Relaxed point defects in NbRe (Cmmm)

Each is one defect in a periodic cell, named by the atoms that it adds and removes. Nearby atoms may have rearranged, and its site needn't be the most stable one. Unless it was free, the lattice is the bulk crystal's, which may come from another functional.

One Re vacancy (Nb24Re23), relaxed in r2SCAN:
47
Lattice="9.5295 0 0 3.1765 0 -8.9887 0 9.0396 -4.4943" pbc="T T T"
Re 7.94 4.528 -11.236
Re 3.171 6.778 -11.23
Re 6.379 6.784 -11.242
Re 9.519 6.778 -11.227
Re 11.127 9.032 -11.234
Nb 9.523 0 -8.962
Nb 4.762 2.258 -8.993
Nb 7.943 2.274 -9.001
Nb 11.116 2.268 -8.976
Nb 3.178 4.518 -8.99
Nb 6.354 4.546 -8.975
Nb 9.519 4.517 -9.002
Nb 4.781 6.813 -8.985
Nb 11.099 6.773 -8.983
Nb 7.889 6.86 -8.982
Nb 3.15 9.035 -8.938
Re 7.931 0.003 -6.767
Re 9.51 6.774 -6.752
Nb 4.851 0 -6.672
Re 3.178 2.258 -6.734
Re 6.381 2.254 -6.747
Re 9.516 2.259 -6.733
Re 1.593 4.512 -6.742
Re 4.761 4.517 -6.738
Re 7.947 4.52 -6.744
Re 3.171 6.764 -6.747
Re 6.341 6.834 -6.738
Re 4.806 9.034 -6.736
Nb 9.498 0.001 -4.498
Nb 4.787 2.221 -4.48
Nb 7.891 2.186 -4.485
Nb 1.573 2.257 -4.494
Nb 3.178 4.518 -4.489
Nb 6.355 4.503 -4.499
Nb 9.521 4.508 -4.497
Nb 1.583 6.77 -4.5
Nb 4.767 6.769 -4.501
Nb 7.938 6.769 -4.487
Nb 3.195 9.038 -4.545
Nb 9.504 9.038 -4.527
Re 1.583 0 -2.252
Re 3.17 2.273 -2.251
Re 9.512 2.261 -2.257
Re 7.912 -0.001 -2.239
Re 6.347 2.205 -2.245
Re 1.589 4.512 -2.249
Re 7.947 4.519 -2.246

Cu in place of one Nb atom (CuNb23Re24), relaxed in r2SCAN:
48
Lattice="9.5295 0 0 3.1765 0 -8.9887 0 9.0396 -4.4943" pbc="T T T"
Re 3.174 6.834 -11.255
Re 11.108 4.519 -11.234
Re 6.349 6.776 -11.243
Re 9.533 6.774 -11.247
Re 4.736 9.035 -11.23
Re 11.139 9.036 -11.22
Nb 6.313 0.002 -8.988
Nb 4.756 2.255 -8.983
Nb 7.944 2.255 -8.993
Nb 11.125 2.25 -8.985
Nb 3.176 4.52 -9.005
Nb 6.356 4.532 -8.987
Nb 9.529 4.541 -8.975
Nb 4.765 6.781 -8.986
Nb 7.938 6.776 -8.993
Nb 11.118 6.781 -8.987
Nb 9.527 9.038 -9.011
Re 3.172 2.21 -6.76
Re 7.938 0.004 -6.744
Re 6.357 2.262 -6.747
Re 9.527 2.266 -6.75
Re 1.588 4.52 -6.742
Re 4.767 4.526 -6.743
Re 7.939 4.513 -6.74
Re 3.178 6.773 -6.733
Re 6.349 6.778 -6.736
Re 9.534 6.83 -6.723
Re 4.768 9.036 -6.739
Nb 3.179 0.002 -4.472
Nb 6.353 0 -4.494
Nb 1.587 2.258 -4.496
Nb 4.768 2.263 -4.49
Nb 7.941 2.259 -4.497
Nb 3.177 4.498 -4.508
Nb 6.35 4.507 -4.496
Nb 9.53 4.52 -4.478
Nb 1.581 6.789 -4.498
Nb 4.762 6.785 -4.49
Nb 7.95 6.785 -4.5
Nb 6.393 9.038 -4.495
Re 1.567 0.004 -2.263
Re 7.97 0.004 -2.253
Re 9.532 2.205 -2.228
Re 3.173 2.266 -2.236
Re 6.357 2.263 -2.24
Re 1.598 4.521 -2.249
Re 4.765 4.52 -2.247
Cu 0 0 0

Cu in place of one Re atom (CuNb24Re23), relaxed in r2SCAN:
48
Lattice="9.5295 0 0 3.1765 0 -8.9887 0 9.0396 -4.4943" pbc="T T T"
Re 4.773 4.512 -11.228
Re 11.122 4.536 -11.234
Re 3.14 6.778 -11.233
Re 6.398 6.777 -11.235
Re 9.536 6.772 -11.236
Nb 9.537 0.003 -8.981
Nb 12.693 0.002 -8.985
Nb 7.948 2.26 -9.001
Nb 11.118 2.263 -8.998
Nb 3.185 4.52 -8.989
Nb 6.355 4.526 -8.984
Nb 9.535 4.523 -8.987
Nb 4.766 6.802 -9.033
Nb 7.951 6.783 -8.976
Nb 11.122 6.785 -8.973
Nb 4.774 2.244 -8.941
Re 4.772 9.038 -6.751
Cu 4.77 0.003 -6.739
Re 7.916 0.006 -6.74
Re 11.154 -0.001 -6.739
Re 3.141 2.268 -6.739
Re 6.4 2.267 -6.741
Re 9.533 2.273 -6.738
Re 1.594 4.523 -6.735
Re 4.767 4.534 -6.745
Re 7.947 4.51 -6.74
Re 3.186 6.776 -6.738
Re 6.35 6.789 -6.74
Re 9.539 6.799 -6.74
Nb 3.164 0.002 -4.475
Nb 6.377 0.004 -4.494
Nb 9.532 0.002 -4.499
Nb 4.768 2.244 -4.534
Nb 1.591 2.261 -4.487
Nb 7.949 2.263 -4.477
Nb 3.182 4.523 -4.493
Nb 6.354 4.519 -4.494
Nb 9.539 4.526 -4.491
Nb 1.595 6.802 -4.451
Nb 4.772 6.784 -4.498
Nb 7.944 6.782 -4.507
Re 4.77 4.523 -2.25
Re 1.591 0.008 -2.234
Re 7.946 0.003 -2.245
Re 6.354 2.247 -2.245
Re 3.177 2.27 -2.247
Re 9.543 2.256 -2.245
Nb 3.199 0.004 -0.016

Ti in place of one Nb atom (Nb23Re24Ti), relaxed in r2SCAN:
48
Lattice="9.5295 0 0 3.1765 0 -8.9887 0 9.0396 -4.4943" pbc="T T T"
Re 4.77 4.523 -11.235
Re 7.947 4.522 -11.234
Re 11.123 4.522 -11.234
Re 3.181 6.797 -11.244
Re 6.355 6.782 -11.236
Re 9.537 6.781 -11.237
Ti 3.183 0.004 -8.986
Nb 6.344 0.003 -8.987
Nb 9.55 0.002 -8.988
Nb 4.767 2.263 -8.986
Nb 7.947 2.26 -8.989
Nb 11.127 2.263 -8.986
Nb 3.181 4.526 -8.99
Nb 6.357 4.523 -8.987
Nb 9.535 4.524 -8.984
Nb 4.769 6.784 -8.986
Nb 7.946 6.783 -8.988
Nb 11.123 6.783 -8.986
Re 4.759 0.001 -6.749
Re 7.946 0.005 -6.742
Re 11.135 0.003 -6.748
Re 3.179 2.252 -6.749
Re 6.358 2.264 -6.742
Re 9.536 2.262 -6.743
Re 1.594 4.522 -6.74
Re 4.77 4.526 -6.738
Re 7.946 4.519 -6.741
Re 3.18 6.783 -6.736
Re 6.358 6.781 -6.737
Re 9.534 6.795 -6.73
Nb 3.181 0.004 -4.486
Nb 6.358 0.003 -4.492
Nb 9.535 0.002 -4.5
Nb 1.592 2.262 -4.492
Nb 4.769 2.262 -4.492
Nb 7.946 2.262 -4.492
Nb 3.181 4.521 -4.495
Nb 6.359 4.522 -4.493
Nb 9.535 4.519 -4.49
Nb 1.591 6.782 -4.494
Nb 4.771 6.785 -4.49
Nb 7.951 6.782 -4.494
Re 1.583 0.003 -2.237
Re 4.772 0.001 -2.242
Re 7.96 0.004 -2.236
Re 9.534 2.248 -2.235
Re 3.178 2.265 -2.242
Re 6.36 2.265 -2.243

Ti in place of one Re atom (Nb24Re23Ti), relaxed in r2SCAN:
48
Lattice="9.5295 0 0 3.1765 0 -8.9887 0 9.0396 -4.4943" pbc="T T T"
Re 7.936 4.532 -11.232
Re 11.123 4.529 -11.237
Re 3.166 6.774 -11.235
Re 6.363 6.775 -11.238
Re 9.53 6.777 -11.236
Re 11.125 9.038 -11.238
Nb 9.53 -0.001 -8.984
Nb 4.765 2.255 -8.983
Nb 7.944 2.263 -8.994
Nb 11.115 2.26 -8.997
Nb 3.177 4.519 -8.989
Nb 6.352 4.521 -8.988
Nb 9.529 4.52 -8.989
Nb 4.764 6.784 -8.995
Nb 7.944 6.78 -8.98
Nb 11.115 6.776 -8.984
Ti 4.765 0 -6.742
Re 7.934 0.002 -6.74
Re 3.166 2.264 -6.74
Re 6.364 2.266 -6.743
Re 9.529 2.262 -6.742
Re 1.593 4.508 -6.745
Re 4.766 4.516 -6.739
Re 7.936 4.511 -6.741
Re 3.176 6.77 -6.741
Re 6.35 6.777 -6.738
Re 9.532 6.78 -6.745
Re 4.762 9.038 -6.732
Nb 3.158 0 -4.469
Nb 6.371 -0.001 -4.477
Nb 9.529 0.001 -4.499
Nb 1.584 2.26 -4.493
Nb 4.765 2.257 -4.497
Nb 7.944 2.262 -4.486
Nb 3.176 4.52 -4.494
Nb 6.353 4.523 -4.488
Nb 9.529 4.517 -4.5
Nb 1.588 6.783 -4.491
Nb 4.769 6.779 -4.496
Nb 7.938 6.778 -4.502
Re 1.591 0.002 -2.256
Re 9.532 2.262 -2.251
Re 7.941 0 -2.247
Re 3.177 2.27 -2.248
Re 6.35 2.26 -2.243
Re 1.587 4.523 -2.25
Nb 3.195 0 -0.025
Nb 9.511 0.001 -0.017

Ca in place of one Nb atom (CaNb23Re24), relaxed in r2SCAN:
48
Lattice="9.5295 0 0 3.1765 0 -8.9887 0 9.0396 -4.4943" pbc="T T T"
Re 4.767 4.524 -11.233
Re 7.947 4.523 -11.234
Re 11.126 4.522 -11.235
Re 3.184 6.79 -11.223
Re 6.359 6.776 -11.231
Re 9.533 6.773 -11.236
Ca 3.181 0.003 -8.987
Nb 6.362 0.004 -8.983
Nb 4.791 2.302 -8.984
Nb 7.947 2.265 -8.991
Nb 11.101 2.301 -8.984
Nb 3.183 4.523 -8.988
Nb 6.359 4.523 -8.986
Nb 9.534 4.523 -8.987
Nb 4.771 6.771 -8.975
Nb 7.945 6.767 -9
Nb 11.124 6.764 -8.986
Re 9.534 6.787 -6.754
Re 4.801 0.002 -6.687
Re 7.948 0.005 -6.74
Re 11.088 0.001 -6.682
Re 3.182 2.259 -6.726
Re 6.362 2.269 -6.738
Re 9.531 2.269 -6.744
Re 1.594 4.523 -6.74
Re 4.771 4.53 -6.733
Re 7.947 4.516 -6.746
Re 3.185 6.776 -6.735
Re 6.355 6.776 -6.742
Nb 3.181 0.003 -4.476
Nb 6.359 0.003 -4.492
Nb 9.534 0.003 -4.509
Nb 1.592 2.281 -4.494
Nb 4.772 2.278 -4.479
Nb 7.946 2.276 -4.505
Nb 3.182 4.523 -4.492
Nb 6.358 4.522 -4.493
Nb 9.534 4.523 -4.491
Nb 1.615 6.745 -4.495
Nb 7.924 6.743 -4.495
Nb 4.77 6.78 -4.488
Re 1.629 0.005 -2.302
Re 7.916 0.004 -2.299
Re 9.532 2.255 -2.256
Re 4.769 0.001 -2.244
Re 3.182 2.273 -2.243
Re 6.357 2.269 -2.249
Nb 6.354 0.002 -0.002

Ca in place of one Re atom (CaNb24Re23), relaxed in r2SCAN:
48
Lattice="9.5295 0 0 3.1765 0 -8.9887 0 9.0396 -4.4943" pbc="T T T"
Re 7.935 4.533 -11.23
Re 11.123 4.532 -11.238
Re 3.116 6.708 -11.235
Re 6.414 6.709 -11.238
Re 9.531 6.778 -11.235
Re 11.106 9.035 -11.24
Nb 9.53 -0.001 -8.986
Nb 4.764 2.276 -8.984
Nb 7.948 2.27 -9.001
Nb 11.11 2.263 -9.006
Nb 3.172 4.516 -8.992
Nb 6.357 4.523 -8.986
Nb 9.529 4.52 -8.989
Nb 4.765 6.763 -8.994
Nb 7.949 6.776 -8.971
Nb 11.111 6.77 -8.977
Nb 3.124 9.038 -8.924
Re 9.533 6.783 -6.751
Ca 4.765 0 -6.742
Re 7.953 0.005 -6.738
Re 3.115 2.331 -6.739
Re 6.413 2.332 -6.742
Re 9.528 2.261 -6.743
Re 1.594 4.507 -6.747
Re 4.766 4.528 -6.739
Re 7.936 4.508 -6.739
Re 3.178 6.757 -6.741
Re 6.349 6.776 -6.731
Re 4.765 9.038 -6.733
Nb 6.407 0 -4.451
Nb 9.529 0.001 -4.497
Nb 1.581 2.262 -4.489
Nb 4.767 2.282 -4.493
Nb 7.946 2.267 -4.477
Nb 3.176 4.52 -4.494
Nb 6.355 4.533 -4.479
Nb 9.527 4.507 -4.509
Nb 1.586 6.758 -4.496
Nb 4.772 6.778 -4.499
Nb 7.936 6.773 -4.512
Re 1.588 0.002 -2.256
Re 9.533 2.264 -2.257
Re 7.941 0 -2.247
Re 3.175 2.283 -2.248
Re 6.35 2.257 -2.237
Re 1.587 4.511 -2.25
Nb 3.229 0.002 -0.065
Nb 9.476 0 -0.044

Rh in place of one Nb atom (Nb23Re24Rh), relaxed in r2SCAN:
48
Lattice="9.5295 0 0 3.1765 0 -8.9887 0 9.0396 -4.4943" pbc="T T T"
Re 3.174 6.828 -11.261
Re 6.349 6.776 -11.247
Re 9.532 6.778 -11.243
Re 4.773 9.038 -11.204
Re 11.111 9.038 -11.201
Nb 9.564 0 -8.987
Nb 4.76 2.249 -8.987
Nb 11.12 2.247 -8.987
Nb 7.942 2.256 -8.99
Nb 3.176 4.514 -9.005
Nb 6.355 4.531 -8.988
Nb 9.53 4.542 -8.973
Nb 4.763 6.779 -8.986
Nb 7.941 6.776 -8.99
Nb 11.119 6.784 -8.987
Re 3.172 2.211 -6.772
Re 7.942 0.002 -6.737
Re 6.354 2.262 -6.75
Re 9.528 2.265 -6.745
Re 1.588 4.52 -6.742
Re 4.768 4.519 -6.744
Re 7.938 4.521 -6.739
Re 3.178 6.775 -6.738
Re 6.352 6.778 -6.733
Re 9.534 6.829 -6.711
Re 4.764 9.038 -6.746
Nb 3.182 0 -4.494
Nb 6.353 0 -4.494
Nb 9.524 0 -4.495
Nb 1.587 2.256 -4.496
Nb 4.765 2.264 -4.493
Nb 7.943 2.261 -4.497
Nb 3.176 4.498 -4.51
Nb 6.351 4.509 -4.495
Nb 9.53 4.526 -4.478
Nb 1.586 6.793 -4.496
Nb 4.764 6.784 -4.493
Nb 7.946 6.791 -4.496
Re 1.595 0.002 -2.282
Re 7.933 0.001 -2.279
Re 9.532 2.212 -2.222
Re 3.174 2.262 -2.24
Re 6.357 2.264 -2.236
Re 1.598 4.521 -2.248
Re 4.765 4.52 -2.247
Re 7.931 4.518 -2.246
Rh 0 0 0
Nb 3.142 0 -0.002

Rh in place of one Re atom (Nb24Re23Rh), relaxed in r2SCAN:
48
Lattice="9.5295 0 0 3.1765 0 -8.9887 0 9.0396 -4.4943" pbc="T T T"
Re 4.772 4.512 -11.228
Re 11.115 4.524 -11.234
Re 3.14 6.753 -11.234
Re 6.4 6.753 -11.233
Re 9.536 6.781 -11.235
Nb 9.538 0.003 -8.976
Nb 4.773 2.247 -8.956
Nb 7.946 2.259 -8.993
Nb 11.122 2.262 -8.99
Nb 3.185 4.521 -8.99
Nb 6.354 4.525 -8.984
Nb 9.535 4.523 -8.987
Nb 4.767 6.799 -9.018
Nb 7.947 6.784 -8.983
Nb 11.124 6.787 -8.981
Rh 4.77 0.004 -6.739
Re 7.907 0.006 -6.74
Re 11.162 -0.001 -6.74
Re 3.14 2.292 -6.741
Re 6.4 2.292 -6.739
Re 9.533 2.265 -6.739
Re 1.587 4.532 -6.734
Re 4.767 4.534 -6.746
Re 7.954 4.521 -6.739
Re 3.185 6.778 -6.739
Re 6.352 6.788 -6.739
Re 9.538 6.794 -6.741
Nb 3.168 0.003 -4.472
Nb 6.372 0.003 -4.481
Nb 9.531 0.002 -4.503
Nb 4.769 2.246 -4.524
Nb 1.594 2.26 -4.49
Nb 7.946 2.261 -4.485
Nb 3.181 4.523 -4.492
Nb 6.354 4.521 -4.496
Nb 9.539 4.525 -4.489
Nb 1.594 6.799 -4.461
Nb 4.769 6.786 -4.495
Nb 7.947 6.784 -4.5
Re 4.772 0.002 -2.254
Re 4.776 4.514 -2.251
Re 1.592 0.004 -2.237
Re 7.946 0.003 -2.245
Re 3.178 2.267 -2.246
Re 6.355 2.251 -2.244
Re 9.541 2.257 -2.246
Nb 3.195 0.003 -0.018
Nb 9.522 0.003 -0.01

Co in place of one Nb atom (CoNb23Re24, net moment 2.4 μB), relaxed in r2SCAN:
48
Lattice="9.5295 0 0 3.1765 0 -8.9887 0 9.0396 -4.4943" pbc="T T T"
Re 3.175 6.823 -11.253
Re 6.347 6.779 -11.243
Re 9.534 6.779 -11.244
Re 4.736 9.037 -11.246
Re 11.144 9.037 -11.238
Nb 4.748 2.238 -8.986
Nb 11.133 2.236 -8.986
Nb 7.942 2.257 -8.991
Nb 3.176 4.518 -9.003
Nb 6.354 4.53 -8.988
Nb 9.53 4.538 -8.976
Nb 4.765 6.783 -8.987
Nb 7.939 6.779 -8.99
Nb 11.118 6.785 -8.987
Nb 9.529 9.039 -8.999
Re 3.173 2.219 -6.761
Re 7.94 0.002 -6.744
Re 6.353 2.26 -6.747
Re 9.53 2.262 -6.748
Re 1.588 4.52 -6.742
Re 4.768 4.522 -6.744
Re 7.938 4.518 -6.739
Re 3.176 6.777 -6.735
Re 6.353 6.78 -6.736
Re 9.533 6.82 -6.722
Re 4.766 9.037 -6.739
Nb 3.177 0.001 -4.484
Nb 6.353 0 -4.494
Nb 1.588 2.255 -4.496
Nb 4.766 2.261 -4.493
Nb 7.941 2.257 -4.496
Nb 3.176 4.502 -4.507
Nb 6.352 4.51 -4.495
Nb 9.53 4.522 -4.48
Nb 1.573 6.804 -4.497
Nb 4.763 6.782 -4.492
Nb 7.958 6.801 -4.497
Re 1.562 0.002 -2.245
Re 7.97 0.003 -2.237
Re 9.531 2.217 -2.23
Re 3.172 2.261 -2.239
Re 6.359 2.26 -2.24
Re 1.598 4.521 -2.248
Re 4.765 4.52 -2.247
Re 7.932 4.519 -2.246
Co 0 0 0
Nb 3.146 0.001 0
Nb 6.383 -0.001 0

Co in place of one Re atom (CoNb24Re23, net moment 2.1 μB), relaxed in r2SCAN:
48
Lattice="9.5295 0 0 3.1765 0 -8.9887 0 9.0396 -4.4943" pbc="T T T"
Re 4.766 4.517 -11.232
Re 11.117 4.531 -11.236
Re 3.157 6.786 -11.235
Re 6.372 6.786 -11.236
Re 9.53 6.774 -11.237
Re 11.142 9.038 -11.235
Nb 9.531 0.001 -8.986
Nb 12.7 -0.001 -8.98
Nb 4.767 2.248 -8.96
Nb 7.941 2.257 -8.997
Nb 11.116 2.258 -8.996
Nb 3.179 4.518 -8.99
Nb 6.351 4.522 -8.988
Nb 9.529 4.52 -8.989
Nb 4.762 6.792 -9.018
Nb 7.943 6.781 -8.982
Nb 11.118 6.783 -8.98
Co 4.765 0 -6.742
Re 7.917 0.002 -6.742
Re 3.158 2.254 -6.741
Re 6.373 2.253 -6.742
Re 9.529 2.266 -6.74
Re 1.587 4.517 -6.738
Re 4.763 4.523 -6.745
Re 7.942 4.508 -6.741
Re 3.18 6.776 -6.741
Re 6.347 6.784 -6.742
Re 9.533 6.79 -6.742
Re 4.765 9.036 -6.749
Nb 3.171 0 -4.492
Nb 6.359 0.001 -4.503
Nb 9.528 -0.001 -4.497
Nb 4.764 2.247 -4.52
Nb 1.588 2.258 -4.491
Nb 7.942 2.259 -4.485
Nb 3.176 4.52 -4.494
Nb 6.35 4.517 -4.497
Nb 9.532 4.523 -4.492
Nb 1.589 6.793 -4.468
Nb 4.765 6.782 -4.498
Nb 7.941 6.781 -4.504
Re 4.766 4.523 -2.25
Re 1.588 0.003 -2.239
Re 7.941 0 -2.247
Re 6.35 2.25 -2.247
Re 3.173 2.263 -2.248
Re 9.535 2.256 -2.247
Nb 3.182 0 -0.002

Cr in place of one Nb atom (CrNb23Re24), relaxed in r2SCAN:
48
Lattice="9.5295 0 0 3.1765 0 -8.9887 0 9.0396 -4.4943" pbc="T T T"
Re 3.176 6.801 -11.248
Re 6.347 6.783 -11.241
Re 9.536 6.784 -11.24
Nb 4.739 2.219 -8.988
Nb 11.143 2.219 -8.989
Nb 7.942 2.256 -8.988
Nb 3.176 4.515 -8.995
Nb 6.352 4.522 -8.988
Nb 9.531 4.526 -8.982
Nb 4.765 6.786 -8.992
Nb 7.942 6.785 -8.985
Nb 11.118 6.79 -8.988
Re 4.733 0 -6.772
Re 11.15 0 -6.773
Re 3.175 2.239 -6.756
Re 7.941 0 -6.743
Re 6.348 2.256 -6.746
Re 9.535 2.256 -6.744
Re 1.588 4.52 -6.742
Re 4.767 4.518 -6.746
Re 7.939 4.521 -6.737
Re 3.171 6.783 -6.739
Re 6.358 6.784 -6.737
Re 9.531 6.801 -6.727
Nb 3.175 0 -4.496
Nb 6.353 0 -4.494
Nb 9.53 0 -4.492
Nb 1.588 2.249 -4.495
Nb 4.764 2.255 -4.498
Nb 7.941 2.253 -4.491
Nb 3.175 4.513 -4.501
Nb 6.354 4.518 -4.495
Nb 9.53 4.524 -4.488
Nb 1.563 6.821 -4.494
Nb 4.764 6.784 -4.495
Nb 7.967 6.821 -4.495
Re 1.556 0 -2.216
Re 4.765 0 -2.246
Re 7.973 0 -2.217
Re 9.53 2.239 -2.235
Re 3.17 2.255 -2.243
Re 6.359 2.256 -2.242
Re 1.595 4.519 -2.248
Re 4.765 4.52 -2.247
Re 7.935 4.521 -2.247
Cr 0 0 0
Nb 3.158 0 0.001
Nb 6.371 0 -0.001

Cr in place of one Re atom (CrNb24Re23), relaxed in r2SCAN:
48
Lattice="9.5295 0 0 3.1765 0 -8.9887 0 9.0396 -4.4943" pbc="T T T"
Re 4.764 4.524 -11.237
Re 7.939 4.525 -11.235
Re 11.12 4.525 -11.236
Re 3.186 6.8 -11.236
Re 6.343 6.8 -11.236
Re 9.53 6.778 -11.236
Nb 3.185 0 -8.971
Nb 6.344 0 -8.972
Nb 4.765 2.255 -8.98
Nb 7.94 2.257 -8.989
Nb 11.119 2.257 -8.989
Nb 3.178 4.52 -8.988
Nb 6.352 4.52 -8.989
Nb 9.529 4.52 -8.989
Nb 4.764 6.784 -8.997
Nb 7.94 6.782 -8.988
Nb 11.119 6.782 -8.989
Cr 4.765 0 -6.742
Re 7.931 0 -6.742
Re 11.128 0 -6.741
Re 3.187 2.24 -6.741
Re 6.343 2.24 -6.742
Re 9.529 2.261 -6.741
Re 1.59 4.515 -6.742
Re 4.765 4.516 -6.741
Re 7.939 4.515 -6.741
Re 3.177 6.781 -6.741
Re 6.351 6.781 -6.742
Re 9.531 6.782 -6.741
Re 4.761 9.039 -6.742
Nb 3.185 0 -4.511
Nb 6.344 0 -4.512
Nb 9.529 0 -4.495
Nb 1.59 2.257 -4.496
Nb 4.765 2.255 -4.502
Nb 7.94 2.257 -4.494
Nb 3.176 4.52 -4.494
Nb 6.352 4.519 -4.495
Nb 9.53 4.521 -4.493
Nb 1.588 6.785 -4.487
Nb 4.763 6.782 -4.493
Nb 7.943 6.783 -4.495
Re 1.592 0.001 -2.247
Re 7.941 0 -2.247
Re 3.176 2.258 -2.247
Re 6.352 2.258 -2.247
Re 9.531 2.258 -2.247
Nb 6.353 0 0.001
